Relaxed point defects in Cd3TeS2 (Fdd2)

Each is one defect in a periodic cell, named by the atoms that it adds and removes. Nearby atoms may have rearranged, and its site needn't be the most stable one. Unless it was free, the lattice is the bulk crystal's, which may come from another functional.

One interstitial B atom (BCd36S24Te12, charge +2, atomic moments summing to 0.5 μB), relaxed in r2SCAN+rVV10:
73
Lattice="0 0 12.1144 -12.8681 0 6.0572 0 -12.8701 6.0572" pbc="T T T"
S -0.046 -0.027 1.66
Cd -6.205 -0.087 2.998
Cd -2.132 -0.336 3.056
Cd -1.93 -4.343 3.239
S -2.106 -6.429 4.656
Te -6.453 -2.156 4.745
S -2.125 -2.244 4.676
Cd -4.225 -6.153 6.025
Cd -4.095 -2.108 6.247
Cd -0.344 -10.785 6.344
Cd -8.8 -2.113 6.254
Cd -0.17 -1.994 6.256
Te -4.29 -8.434 7.624
S -0.069 -8.639 7.681
S -4.255 -4.225 7.658
S -8.592 -0.044 7.672
Te -8.58 -4.472 7.788
S -4.294 -0.079 7.763
Cd -6.491 -0.25 9.055
Cd -2.021 -8.365 9.232
Cd -2.263 -4.425 9.2
Cd -10.673 -8.506 9.325
Cd -6.45 -8.238 9.292
Cd -10.924 -4.367 9.315
Cd -6.191 -4.338 9.251
S -6.9 -10.69 10.182
Te -2.32 -10.816 10.587
S -6.377 -2.21 10.669
Te -2.056 -2.072 10.663
Te -10.717 -1.936 10.743
Te -10.918 -10.826 10.835
S -10.718 -6.424 10.753
S -2.127 -6.398 10.76
S -6.421 -6.316 10.844
Cd -12.852 -6.709 12.107
Cd -4.232 -6.628 12.139
Cd -8.401 -2.474 12.087
Cd -8.514 -10.901 12.206
Cd -0.011 -10.831 12.173
Cd -8.625 -6.24 12.171
Cd -4.357 -2.053 12.176
Cd -4.092 -10.779 12.661
S -0.041 -12.805 13.737
Te -8.57 -8.54 13.712
Te -0.002 -8.488 13.688
Te -12.852 -4.403 13.683
Te -4.208 -4.353 13.737
S -4.188 -0.048 13.689
S -4.288 -8.58 13.766
S -8.572 -4.257 13.806
Cd -10.738 -12.609 15.043
Cd -2.112 -12.636 15.202
Cd -10.905 -8.497 15.234
Cd -6.496 -4.434 15.241
Cd -10.826 -0.171 15.206
Cd -6.297 -8.489 15.292
Cd -2.244 -8.507 15.346
Cd -10.639 -4.291 15.323
S -10.921 -10.634 16.631
Te -6.439 -10.858 16.736
S -10.775 -6.438 16.733
S -2.229 -10.636 16.752
S -6.372 -6.456 16.774
S -10.721 -2.202 16.756
Cd -8.584 -6.348 17.901
Cd -8.872 -10.761 17.985
Cd -12.864 -6.162 18.209
Cd -4.179 -10.836 18.343
Cd -12.684 -2.093 18.374
S -12.831 -4.196 19.81
S -8.563 -12.325 20.068
S -8.548 -9.097 20.071
B -8.045 -10.716 20.832
